Relaxed structures: Hf5C3Sn2

In Hf5C3Sn2, one C atom in 9 (site 2 of 2) was replaced by N, Si or P. All runs used one cell of 30 atoms, in which the atoms and the lattice relaxed.

Hf5C3Sn2 (C2/m), relaxed in r2SCAN:
{"group": "C2/m", "cell": {"a": 5.767, "b": 3.33, "c": 17.14, "beta": 96.39}, "sites": [["C", "2d", 0, 0.5, 0.5], ["C", "4i", 0.14, 0.5, 0.9195], ["Hf", "2a", 0, 0, 0], ["Hf", "4i", 0.1901, 0, 0.5714], ["Hf", "4i", 0.2157, 0.5, 0.1484], ["Sn", "4i", 0.0959, 0, 0.2882]]}

Hf5C3Sn2 (C2/m), relaxed in PBEsol:
{"group": "C2/m", "cell": {"a": 5.723, "b": 3.305, "c": 17.053, "beta": 96.39}, "sites": [["C", "2d", 0, 0.5, 0.5], ["C", "4i", 0.1401, 0.5, 0.9198], ["Hf", "2a", 0, 0, 0], ["Hf", "4i", 0.1903, 0, 0.5715], ["Hf", "4i", 0.2158, 0.5, 0.1482], ["Sn", "4i", 0.0959, 0, 0.2881]]}

Hf5C3Sn2 (C2/m), relaxed in HSE06:
{"group": "C2/m", "cell": {"a": 5.765, "b": 3.329, "c": 17.152, "beta": 96.38}, "sites": [["C", "2d", 0, 0.5, 0.5], ["C", "4i", 0.14, 0.5, 0.9195], ["Hf", "2a", 0, 0, 0], ["Hf", "4i", 0.19, 0, 0.5713], ["Hf", "4i", 0.2156, 0.5, 0.1482], ["Sn", "4i", 0.0958, 0, 0.2881]]}

N substituting for C (site 2 of 2) in Hf5C3Sn2 (C2/m), 1 in 9, relaxed in r2SCAN:
30
Lattice="-4.9835 2.8774 -0.0012 4.9834 2.8771 0.0023 -1.6671 -0.9625 -17.0107" pbc="T T T"
Hf -3.337 1.92 -17.008
Hf 0.002 1.92 -17.007
Hf -1.667 4.782 -17.007
N -1.668 0.955 -15.645
C 1.654 0.955 -15.642
C -0.007 3.832 -15.642
Hf -0.015 -0.001 -14.484
Hf -1.67 2.865 -14.484
Hf 1.659 2.876 -14.482
Sn -3.332 1.92 -12.117
Sn 0.002 1.919 -12.116
Sn -1.664 4.787 -12.116
Hf -0.002 -0.001 -9.729
Hf -1.663 2.876 -9.729
Hf 1.659 2.876 -9.728
C -1.664 0.957 -8.509
C 1.658 0.957 -8.509
C -0.003 3.835 -8.509
Hf -3.326 1.916 -7.293
Hf -0.004 1.916 -7.292
Hf -1.665 4.793 -7.292
Sn -0.002 -0.001 -4.9
Sn -1.663 2.876 -4.9
Sn 1.658 2.876 -4.9
Hf -3.32 1.92 -2.52
Hf 0.002 1.919 -2.52
Hf 3.325 1.919 -2.518
C -1.657 0.961 -1.353
C 1.658 0.961 -1.352
C 0 3.833 -1.352

N substituting for C (site 2 of 2) in Hf5C3Sn2 (C2/m), 1 in 9, relaxed in PBEsol:
30
Lattice="-4.9444 2.8547 -0.001 4.9444 2.8546 0.0021 -1.6534 -0.9546 -16.9331" pbc="T T T"
Hf -3.306 1.903 -16.929
Hf -0.001 1.903 -16.928
Hf -1.653 4.749 -16.928
N -1.654 0.948 -15.579
C 1.642 0.948 -15.575
C -0.006 3.803 -15.575
Hf -0.015 0 -14.421
Hf -1.655 2.841 -14.421
Hf 1.648 2.855 -14.42
Sn -3.305 1.905 -12.063
Sn 0.003 1.905 -12.062
Sn -1.651 4.749 -12.062
Hf -0.002 -0.001 -9.687
Hf -1.65 2.853 -9.687
Hf 1.647 2.854 -9.686
C -1.651 0.95 -8.471
C 1.646 0.95 -8.47
C -0.003 3.805 -8.47
Hf -3.3 1.902 -7.258
Hf -0.003 1.901 -7.256
Hf -1.651 4.755 -7.256
Sn -4.946 2.853 -4.878
Sn -1.651 2.854 -4.876
Sn 1.646 2.853 -4.876
Hf -3.295 1.904 -2.506
Hf 0.002 1.904 -2.508
Hf 3.298 1.904 -2.504
C -1.645 0.953 -1.343
C 1.646 0.953 -1.342
C 0 3.803 -1.342

N substituting for C (site 2 of 2) in Hf5C3Sn2 (C2/m), 1 in 9, relaxed in HSE06:
30
Lattice="-4.9818 2.8764 -0.0014 4.9817 2.8762 0.0028 -1.6676 -0.9628 -17.0182" pbc="T T T"
Hf -3.336 1.918 -17.015
Hf 0.001 1.918 -17.014
Hf -1.668 4.781 -17.014
N -1.668 0.954 -15.652
C 1.653 0.954 -15.65
C -0.008 3.83 -15.65
Hf -0.016 -0.002 -14.493
Hf -1.671 2.863 -14.493
Hf 1.657 2.874 -14.491
Sn -3.332 1.92 -12.124
Sn 0.003 1.919 -12.123
Sn -1.664 4.783 -12.123
Hf -0.003 -0.001 -9.731
Hf -1.663 2.874 -9.731
Hf 1.659 2.875 -9.729
C -1.664 0.957 -8.513
C 1.657 0.957 -8.513
C -0.003 3.833 -8.513
Hf -3.326 1.915 -7.299
Hf -0.004 1.915 -7.298
Hf -1.665 4.791 -7.298
Sn -0.002 -0.002 -4.901
Sn -1.663 2.875 -4.901
Sn 1.657 2.874 -4.9
Hf -3.319 1.919 -2.518
Hf 0.002 1.919 -2.519
Hf 3.324 1.919 -2.516
C -1.657 0.961 -1.353
C 1.658 0.961 -1.351
C 0 3.832 -1.351

Si substituting for C (site 2 of 2) in Hf5C3Sn2 (C2/m), 1 in 9, relaxed in r2SCAN:
30
Lattice="-5.0627 2.9232 0.0012 5.0624 2.9228 -0.0024 -1.6815 -0.9708 -17.0966" pbc="T T T"
Si -1.681 0.978 -15.68
C 1.694 0.978 -15.741
C 0.006 3.901 -15.741
Hf -4.889 2.832 -14.478
Hf 1.528 2.831 -14.48
Hf -1.68 3.119 -14.479
Sn -3.309 1.916 -12.108
Sn -0.056 1.916 -12.111
Sn 3.38 2.022 -12.111
Hf -5.053 2.92 -9.73
Hf -1.685 2.933 -9.731
Hf 1.681 2.919 -9.732
C -1.685 0.976 -8.531
C -3.371 3.899 -8.52
C 0.003 3.9 -8.521
Hf -3.366 1.949 -7.32
Hf 0 1.949 -7.324
Hf 3.379 1.956 -7.322
Sn 0.003 0.011 -4.946
Sn -1.676 2.92 -4.946
Sn 1.677 2.917 -4.947
Hf -3.376 1.947 -2.598
Hf -0.003 1.947 -2.551
Hf 3.373 1.949 -2.6
C -1.694 0.971 -1.443
C -3.37 3.894 -1.444
C -0.001 3.904 -1.445
Hf -1.773 2.973 -0.08
Hf 1.772 2.972 -0.082
Hf 0 5.747 -0.082

Si substituting for C (site 2 of 2) in Hf5C3Sn2 (C2/m), 1 in 9, relaxed in PBEsol:
30
Lattice="-5.0224 2.8999 0.0009 5.0221 2.8995 -0.0018 -1.6696 -0.964 -17.0088" pbc="T T T"
C 1.678 0.969 -15.667
C 0.004 3.869 -15.667
Si -1.669 0.969 -15.603
Hf -4.849 2.806 -14.404
Hf 1.511 2.806 -14.406
Hf -1.669 3.097 -14.405
Sn -3.285 1.902 -12.047
Sn -0.055 1.901 -12.049
Sn 3.352 2.003 -12.048
Hf -5.014 2.897 -9.681
Hf -1.672 2.909 -9.681
Hf 1.668 2.896 -9.682
C -1.673 0.968 -8.487
C -3.345 3.867 -8.477
C 0.002 3.869 -8.478
Hf -3.341 1.933 -7.281
Hf -0.001 1.933 -7.284
Hf 3.352 1.939 -7.282
Sn 0.002 0.01 -4.919
Sn -1.664 2.896 -4.919
Sn 1.664 2.894 -4.919
Hf -3.349 1.932 -2.583
Hf 3.347 1.933 -2.585
Hf -0.002 1.932 -2.538
C -1.677 0.965 -1.428
C -3.346 3.864 -1.429
C -0.001 3.87 -1.43
Hf 1.76 2.949 -0.085
Hf -1.761 2.95 -0.084
Hf 0 5.699 -0.085

Si substituting for C (site 2 of 2) in Hf5C3Sn2 (C2/m), 1 in 9, relaxed in HSE06:
30
Lattice="-5.0605 2.9219 0.0012 5.0603 2.9216 -0.0024 -1.6808 -0.9704 -17.1125" pbc="T T T"
C 1.693 0.977 -15.756
C 0.006 3.899 -15.756
Si -1.681 0.977 -15.698
Hf -4.888 2.831 -14.494
Hf 1.528 2.83 -14.497
Hf -1.679 3.117 -14.496
Sn -3.298 1.91 -12.123
Sn -0.066 1.91 -12.126
Sn 3.379 2.032 -12.126
Hf -5.05 2.918 -9.737
Hf -1.684 2.933 -9.738
Hf 1.679 2.917 -9.739
C -1.685 0.975 -8.54
C -3.37 3.897 -8.528
C 0.003 3.899 -8.529
Hf -3.364 1.948 -7.33
Hf 0 1.948 -7.333
Hf 3.378 1.956 -7.332
Sn 0.004 0.01 -4.948
Sn -1.676 2.92 -4.948
Sn 1.675 2.915 -4.949
Hf -3.374 1.946 -2.596
Hf -0.003 1.946 -2.55
Hf 3.372 1.948 -2.598
C -1.692 0.971 -1.441
C -3.369 3.892 -1.442
C -0.001 3.901 -1.443
Hf -1.773 2.972 -0.08
Hf 1.772 2.971 -0.081
Hf 0 5.744 -0.082

P substituting for C (site 2 of 2) in Hf5C3Sn2 (C2/m), 1 in 9, relaxed in r2SCAN:
30
Lattice="-5.0497 2.9159 -0.001 5.0493 2.9152 0.002 -1.6882 -0.9747 -17.081" pbc="T T T"
P -1.689 0.969 -15.684
C 1.677 0.969 -15.721
C -0.006 3.884 -15.721
Hf -4.921 2.833 -14.466
Hf 1.54 2.833 -14.464
Hf -1.691 3.068 -14.465
Sn -3.328 1.918 -12.103
Sn -0.044 1.918 -12.102
Sn 3.363 1.99 -12.101
Hf -5.046 2.912 -9.731
Hf -1.685 2.92 -9.73
Hf 1.676 2.911 -9.729
C -1.686 0.97 -8.525
C 1.681 0.97 -8.518
C -0.003 3.886 -8.518
Hf -3.367 1.94 -7.317
Hf -0.006 1.94 -7.317
Hf 3.363 1.945 -7.315
Sn -0.002 0.005 -4.941
Sn -1.68 2.911 -4.941
Sn 1.675 2.911 -4.94
Hf -3.364 1.945 -2.589
Hf 0.001 1.945 -2.552
Hf 3.368 1.945 -2.587
C -1.685 0.971 -1.43
C -3.364 3.887 -1.43
C 0 3.89 -1.429
Hf -1.762 2.962 -0.071
Hf 1.762 2.961 -0.07
Hf 0 5.74 -0.07

P substituting for C (site 2 of 2) in Hf5C3Sn2 (C2/m), 1 in 9, relaxed in PBEsol:
30
Lattice="-5.0085 2.892 -0.0009 5.0083 2.8915 0.0018 -1.674 -0.9665 -17" pbc="T T T"
C 1.664 0.961 -15.654
C -0.005 3.853 -15.654
P -1.675 0.961 -15.613
Hf -4.879 2.809 -14.399
Hf 1.527 2.81 -14.397
Hf -1.676 3.045 -14.398
Sn -3.303 1.904 -12.046
Sn -0.041 1.904 -12.045
Sn 3.336 1.971 -12.044
Hf -5.006 2.889 -9.685
Hf -1.671 2.896 -9.684
Hf 1.663 2.888 -9.683
C -1.672 0.963 -8.484
C 1.668 0.962 -8.478
C -0.002 3.855 -8.478
Hf -3.34 1.925 -7.28
Hf -0.005 1.925 -7.28
Hf 3.336 1.929 -7.278
Sn -0.002 0.004 -4.916
Sn -1.667 2.888 -4.916
Sn 1.663 2.888 -4.915
Hf -3.337 1.929 -2.575
Hf 3.34 1.929 -2.573
Hf 0.001 1.928 -2.541
C -1.669 0.964 -1.418
C 1.67 0.964 -1.417
C 0 3.856 -1.417
Hf -1.747 2.937 -0.072
Hf 1.747 2.936 -0.071
Hf 0 5.694 -0.071

P substituting for C (site 2 of 2) in Hf5C3Sn2 (C2/m), 1 in 9, relaxed in HSE06:
30
Lattice="-5.0472 2.9144 -0.0012 5.0468 2.9138 0.0025 -1.6885 -0.9749 -17.0933" pbc="T T T"
P -1.689 0.967 -15.7
C 1.675 0.967 -15.733
C -0.007 3.881 -15.733
Hf -4.921 2.831 -14.479
Hf 1.538 2.831 -14.477
Hf -1.692 3.066 -14.478
Sn -3.323 1.914 -12.115
Sn -0.049 1.915 -12.114
Sn 3.361 1.993 -12.113
Hf -5.044 2.91 -9.736
Hf -1.684 2.919 -9.735
Hf 1.674 2.909 -9.734
C -1.686 0.969 -8.532
C 1.68 0.969 -8.524
C -0.003 3.884 -8.524
Hf -3.366 1.939 -7.325
Hf -0.007 1.939 -7.324
Hf 3.361 1.943 -7.322
Sn -0.003 0.005 -4.943
Sn -1.68 2.91 -4.943
Sn 1.674 2.909 -4.941
Hf -3.362 1.944 -2.587
Hf 0.002 1.944 -2.55
Hf 3.367 1.944 -2.585
C -1.683 0.971 -1.428
C -3.363 3.885 -1.428
C 0 3.887 -1.427
Hf -1.761 2.96 -0.07
Hf 1.761 2.96 -0.069
Hf 0 5.737 -0.069
